Relaxed crystal structures

MgHgS2 (P-4m2), relaxed in r2SCAN+rVV10:
{"group": "P-4m2", "cell": {"a": 4.107, "c": 5.681}, "sites": [["Mg", "1a", 0, 0, 0], ["Hg", "1c", 0.5, 0.5, 0.5], ["S", "2g", 0, 0.5, 0.2329]]}

MgHgS2 (I-42d), relaxed in r2SCAN+rVV10:
{"group": "I-42d", "cell": {"a": 5.747, "c": 11.598}, "sites": [["Mg", "4a", 0, 0, 0], ["Hg", "4b", 0, 0, 0.5], ["S", "8d", 0.2316, 0.25, 0.125]]}

Mg3ZnS4 (Pmn21), relaxed in r2SCAN+rVV10:
{"group": "Pmn2_1", "cell": {"a": 7.922, "b": 6.857, "c": 6.396}, "sites": [["Zn", "2a", 0, 0.8314, 0], ["Mg", "2a", 0, 0.162, 0.4975], ["Mg", "4b", 0.2487, 0.3316, -0.0014], ["S", "2a", 0, 0.8292, 0.3657], ["S", "2a", 0, 0.154, 0.8804], ["S", "4b", 0.2569, 0.3293, 0.3813]]}
